Relaxed structures: amorphous Fe71B13Si11P5

A learned potential made each cell by melting and quenching, and DFT then relaxed it at 0 K.

A cell of the glass, with its volume free (13 B, 71 Fe, 5 P and 11 Si atoms), relaxed in r2SCAN:
100
Lattice="10.3086 0 0 0 10.3086 0 0 0 10.3086" pbc="T T T"
Si 8.595 0.838 0.181
Fe 5.014 2.338 0.249
Fe 4.835 7.488 0.325
Fe 9.109 4.937 0.438
Fe 5.478 5.121 0.392
Fe 10.023 9.256 0.429
Fe 2.544 9.21 0.584
Fe 7.641 2.898 0.83
Fe 0.738 6.997 0.807
Fe 10.144 2.53 1.107
B 9.164 7.607 1.335
Fe 6.512 0.905 1.432
Fe 1.097 4.623 1.352
Fe 7.214 7.034 1.403
Fe 1.23 0.719 1.81
Fe 2.618 2.813 1.911
Fe 8.001 9.372 1.878
Fe 4.029 0.696 2.034
Si 7.325 4.801 2.055
Fe 3.381 5.345 2.128
Fe 5.458 9.02 2.064
Fe 5.081 3.596 2.193
Fe 3.298 7.908 2.514
Fe 9.019 1.038 2.727
Fe 9.527 6.01 2.744
Si 5.36 6.448 2.652
Fe 0.271 8.666 2.745
Fe 9.333 3.653 3.015
Si 1.499 6.499 2.98
B 8.538 7.748 3.008
B 0.624 2.274 3.068
Fe 7.05 2.73 3.337
P 2.315 9.87 3.257
B 3.396 3.811 3.67
Fe 1.363 4.271 3.781
B 8.677 9.383 3.82
Fe 6.717 0.345 3.85
Fe 2.463 1.755 4.021
Fe 6.754 8.257 3.972
Fe 4.813 2.24 4.125
Fe 7.344 5.917 4.151
Fe 0.243 0.166 4.519
Fe 5.147 4.724 4.451
P 4.407 7.96 4.55
Fe 4.32 10.224 4.554
Fe 3.141 6.01 4.67
Fe 1.9 8.259 4.729
Fe 9.189 7.543 4.986
Fe 8.593 1.975 5.09
Si 0.641 2.588 5.236
Fe 9.264 4.725 5.185
P 7.087 3.824 5.294
Si 0.825 6.139 5.335
B 7.305 7.43 5.731
Fe 3.011 3.435 5.762
Fe 8.306 9.864 5.855
B 4.174 1.729 5.993
Fe 5.417 6.685 6.086
Fe 5.915 9.129 6.051
Fe 2.338 0.638 6.153
Fe 6.255 1.393 6.214
B 4.026 5.199 6.368
Fe 0.278 8.709 6.453
Fe 3.449 8.606 6.608
B 4.434 0.196 6.845
Fe 10.133 1.302 6.893
Fe 5.511 3.809 6.938
Fe 0.504 4.185 6.997
Fe 7.613 5.688 6.996
Fe 8.254 3.305 7.129
B 8.172 1.267 7.245
Fe 2.316 6.487 7.164
Fe 9.931 6.506 7.32
Fe 7.887 8.02 7.525
Si 2.945 4.356 7.933
P 1.123 10.14 7.873
Si 6.851 10.145 7.916
Fe 4.241 1.992 8.104
Fe 1.762 2.345 8.092
Fe 5.346 8.453 8.348
B 9.172 4.881 8.435
Fe 4.807 5.793 8.38
Fe 9.177 9.885 8.45
Fe 3.185 10.154 8.561
Fe 6.781 2.03 8.828
P 3.313 7.869 8.823
Fe 1.022 8.02 8.93
B 5.148 3.748 9.024
Fe 9.498 2.828 9.073
Fe 7.187 4.37 9.092
Fe 0.847 5.002 9.224
Si 6.757 6.748 9.289
Fe 9.099 7.069 9.478
Fe 0.656 0.9 9.694
Fe 7.183 9.03 10.009
B 1.321 3.031 10.11
Fe 3.26 3.854 10.108
Fe 2.787 6.184 10.128
Si 5.005 10.188 10.114
Si 2.867 1.405 10.262

A cell of the glass, with its volume free (13 B, 71 Fe, 5 P and 11 Si atoms), relaxed in r2SCAN:
100
Lattice="10.3175 0 0 0 10.3175 0 0 0 10.3175" pbc="T T T"
B 10.22 5.651 0.138
Fe 7.011 7.65 0.159
Fe 4.109 7.64 0.41
Si 5.591 9.746 0.372
Fe 9.671 7.761 0.596
Fe 1.929 1.028 0.743
Fe 8.032 5.194 1.046
Fe 4.466 1.593 1.077
Fe 9.839 1.637 1.079
Fe 1.844 6.21 1.245
P 0.122 9.815 1.34
Fe 3.028 3.758 1.363
Fe 6.972 1.402 1.454
B 6.374 6.1 1.7
Fe 3.624 9.636 1.689
B 9.665 6.114 1.78
Fe 6.043 3.907 1.874
Fe 0.246 4.332 1.878
Fe 4.324 5.655 1.987
Si 8.42 3.158 2.138
P 7.49 9.364 2.145
Fe 5.603 7.966 2.233
B 3.531 7.546 2.445
Fe 1.677 8.436 2.383
Fe 8.016 7.163 2.517
Si 1.588 2.64 2.666
B 5.324 2.063 2.884
Fe 3.393 1.241 3.141
Fe 5.676 0.111 3.184
Fe 1.058 0.448 3.233
Fe 9.546 8.909 3.189
Fe 8.565 0.836 3.323
Si 0.396 6.72 3.427
Fe 4.162 3.636 3.545
Fe 8.833 5.019 3.566
B 4.667 6.998 3.76
Fe 6.227 5.633 3.889
Fe 6.885 2.736 4.002
Fe 9.973 2.735 3.967
Fe 1.368 4.607 4.132
Fe 3.929 8.93 4.091
Fe 2.704 6.626 4.218
Fe 6.468 8.248 4.458
Fe 8.751 7.168 4.849
Fe 1.041 8.597 4.816
Fe 2.172 2.522 5.01
Si 2.616 0.145 5.151
Fe 4.661 1.791 5.224
B 5.595 3.78 5.237
Si 8.588 9.623 5.244
Fe 0.338 0.483 5.526
Fe 7.623 4.521 5.637
Fe 3.667 4.767 5.609
Fe 6.489 0.284 5.668
Fe 8.486 1.849 5.654
P 9.875 4.51 5.746
B 6.944 6.47 5.807
B 2.831 7.971 5.813
Fe 0.812 6.495 5.925
Fe 4.82 7.107 5.883
B 5.691 5.17 6.2
Fe 4.445 9.461 6.493
Fe 0.329 2.573 6.614
Fe 7.183 8.313 6.731
Fe 6.598 2.602 6.905
Fe 9.985 8.675 6.912
Fe 8.931 6.309 7.024
Fe 2.576 1.242 7.162
Fe 2.736 6.316 7.207
Si 2.295 3.708 7.279
Fe 1.973 9.022 7.431
Fe 8.718 0.387 7.526
P 4.813 1.212 7.53
B 0.588 0.419 7.557
B 4.65 5.778 7.575
Fe 8.681 3.603 7.697
Fe 4.677 3.755 7.838
Fe 6.655 6.001 7.849
Fe 0.417 4.865 8.192
Fe 6.428 9.918 8.304
Fe 4.958 7.83 8.37
Si 8.474 8.301 8.69
Fe 0.467 7.197 8.77
B 1.8 0.398 8.919
Fe 0.441 2.06 8.917
P 2.746 7.478 9.063
Fe 3.796 10.094 9.178
Fe 3.078 2.267 9.279
Fe 8.539 5.927 9.269
Si 8.304 1.755 9.428
Fe 7.013 3.811 9.428
Fe 3.211 5.206 9.394
Fe 10.167 9.975 9.38
Fe 5.855 1.626 9.479
Fe 5.633 5.75 10.027
Fe 9.381 3.682 10.127
Si 4.798 3.606 10.225
Si 1.358 3.825 10.19
Fe 1.818 9.003 10.294
Fe 7.889 9.971 10.264

A cell of the glass, with its volume free (13 B, 71 Fe, 5 P and 11 Si atoms), relaxed in r2SCAN:
100
Lattice="10.3274 0 0 0 10.3274 0 0 0 10.3274" pbc="T T T"
Si 1.874 2.96 0.024
Fe 6.816 4.374 0.13
Fe 8.36 6.187 0.359
B 5.741 2.609 0.514
Fe 3.604 7.567 0.479
Fe 5.741 0.488 0.649
Fe 9.858 2.496 0.561
Fe 0.399 4.77 0.612
B 8.477 1.02 0.715
Fe 3.073 4.846 0.943
B 8.678 4.247 1.038
Fe 1.861 0.786 1.117
Fe 5.598 6.177 1.078
Fe 9.254 8.436 1.106
Fe 3.755 2.247 1.16
Fe 1.478 7.028 1.521
B 3.884 0.168 1.734
Fe 7.43 2.46 1.654
P 0.624 9.529 1.927
Si 7.313 7.554 2.002
Fe 5.258 4.009 2.119
Fe 5.11 8.758 2.147
Fe 7.478 9.947 2.058
Fe 1.322 2.875 2.409
Fe 9.48 0.934 2.538
Fe 9.776 5.901 2.46
Fe 7.403 5.224 2.569
B 1.862 5.306 2.682
Fe 3.77 6.323 2.671
Fe 2.699 8.915 2.709
Fe 5.385 1.432 2.848
Fe 9.248 3.428 2.802
Si 2.921 1.29 3.381
Fe 3.309 3.731 3.464
B 1.962 7.029 3.566
Fe 0.154 8.175 3.59
P 6.691 3.341 3.713
P 6.37 9.966 3.973
Si 0.554 4.467 4.14
Fe 0.696 0.249 4.156
Si 8.589 6.876 4.212
Fe 6.317 7.354 4.17
Fe 7.725 1.454 4.365
Si 5.071 5.208 4.391
Fe 4.269 9.835 4.444
Fe 8.435 9.249 4.467
Fe 4.04 7.454 4.719
Si 9.948 2.295 4.76
Fe 8.459 4.553 4.775
Fe 2.48 5.558 4.923
Fe 4.4 2.049 5.206
Fe 1.914 2.782 5.306
Fe 1.902 8.282 5.308
B 9.191 0.52 5.544
Fe 2.453 0.337 5.624
Fe 0.246 6.408 5.614
Fe 6.234 3.537 5.873
Fe 6.044 9.001 6.078
Fe 10.149 9.049 6.167
B 3.776 8.851 6.256
Fe 10.073 4.017 6.433
Fe 3.944 4.373 6.367
Fe 8.293 7.336 6.532
Fe 5.834 6.303 6.582
Fe 0.379 1.067 6.852
Fe 8.492 2.322 6.864
Si 7.869 4.814 7.044
Fe 4.336 0.354 7.109
Si 6.351 1.524 7.072
Fe 3.148 6.797 7.052
B 4.585 2.654 7.235
Si 1.729 4.891 7.217
Fe 8.195 10.094 7.313
Fe 2.608 2.044 7.517
Fe 2.314 9.426 7.661
Fe 0.867 7.53 7.798
B 6.893 8.225 7.879
Fe 4.733 8.222 8.073
B 0.194 9.621 8.133
Fe 9.813 5.672 8.232
Fe 5.999 3.886 8.276
Fe 0.573 3.105 8.463
Fe 6.049 10.093 8.575
Fe 3.359 3.93 8.749
Fe 7.075 6.292 8.729
Fe 9.001 8.273 8.756
B 2.843 7.858 8.902
P 1.469 0.737 9.102
Fe 9.512 0.907 9.113
Fe 4.75 1.866 9.125
Fe 8.689 3.791 9.123
Fe 4.621 5.934 9.147
Fe 7.303 1.837 9.387
Fe 1.989 5.986 9.401
Fe 3.702 9.919 9.869
Si 7.83 9.808 9.982
P 0.021 6.946 10.06
Fe 1.284 8.831 10.06
Fe 6.19 8.137 10.165
B 4.758 3.974 10.283

A cell of the glass, with its volume free (13 B, 71 Fe, 5 P and 11 Si atoms), relaxed in r2SCAN:
100
Lattice="10.3178 0 0 0 10.3178 0 0 0 10.3178" pbc="T T T"
Fe 7.011 1.135 0.049
Si 4.8 10.185 0.012
Si 1.393 5.353 0.118
Fe 3.374 6.628 0.143
Fe 9.371 8.369 0.21
Fe 6.536 6.325 0.315
Fe 9.314 6.093 0.447
Fe 6.704 8.88 0.485
Fe 10.124 3.772 0.823
Fe 4.386 4.576 0.87
Fe 0.927 9.562 1.208
Fe 1.144 1.825 1.252
Si 5.962 2.728 1.571
Si 3.394 2.413 1.672
Fe 7.689 4.518 1.744
Fe 5.005 7.877 1.695
P 2.692 8.247 1.75
Fe 8.409 9.929 1.736
Fe 3.252 0.13 1.776
Fe 0.985 6.777 1.84
Fe 8.391 2.168 1.912
Fe 5.856 0.345 2.232
Fe 1.976 4.386 2.32
Fe 7.805 7.113 2.329
Si 5.724 5.693 2.597
B 6.714 8.841 2.56
Fe 3.464 6.451 2.916
P 0.178 2.955 2.959
Fe 9.886 8.263 2.97
Fe 10.197 0.566 3.093
Fe 9.704 5.375 3.13
Fe 4.262 3.778 3.256
Fe 2.138 1.69 3.599
Fe 6.581 3.381 3.622
Si 4.249 9.277 3.597
Fe 1.744 9.129 3.748
Fe 4.531 1.456 3.929
Fe 7.963 9.486 4.077
Fe 6.134 7.578 4.248
Si 7.531 5.355 4.252
Si 6.923 1.312 4.507
Fe 8.886 2.799 4.464
P 2.82 4.987 4.498
Fe 1.006 6.585 4.459
B 9.096 0.753 4.745
Fe 0.925 3.915 4.897
Fe 8.783 7.236 4.899
Fe 5.099 5.189 4.959
B 5.216 3.112 5.16
Fe 3.878 7.37 5.171
Fe 5.666 9.798 5.39
Fe 10.139 9.349 5.504
Fe 3.046 0.029 5.562
Fe 0.701 1.369 5.576
Fe 3.11 2.748 5.68
P 1.923 8.227 5.847
Fe 7.201 3.529 6.039
Fe 9.239 5.206 5.985
Fe 6.768 6.233 6.4
Fe 7.609 8.746 6.388
Fe 8.176 0.947 6.543
Fe 5.339 1.524 6.454
Si 9.529 3.027 6.714
P 1.183 5.121 6.749
B 4.524 6.085 6.759
Fe 0.316 7.147 7
Fe 5.328 8.078 7.019
B 8.596 6.971 7.139
B 2.161 1.115 7.215
Fe 5.202 4.042 7.185
Fe 1.563 9.491 7.607
Fe 1.344 2.989 7.675
Fe 3.117 7.516 7.802
Fe 0.041 0.991 7.928
Fe 3.998 10.087 7.904
Fe 3.684 2.35 7.972
Fe 9.35 9.083 8.12
Si 6.656 2.189 8.181
Fe 7.814 5.235 8.325
Fe 6.431 10.057 8.271
Fe 2.771 5.176 8.389
B 8.317 0.737 8.63
Fe 10.216 4.862 8.716
Fe 5.213 5.87 8.656
Fe 7.329 7.659 8.727
B 9.342 6.959 8.752
Fe 8.858 2.743 8.955
B 4.384 3.993 9.161
Fe 0.986 7.425 9.345
Si 5.021 8.047 9.377
Fe 2.112 0.916 9.481
B 0.701 9.564 9.452
B 0.53 2.486 9.586
B 8.072 9.729 9.698
Fe 6.466 3.814 9.849
Fe 2.799 8.945 9.893
Fe 4.671 2.093 10.034
Fe 2.43 3.358 10.024
B 8.417 4.363 10.11
Fe 9.707 0.76 10.296
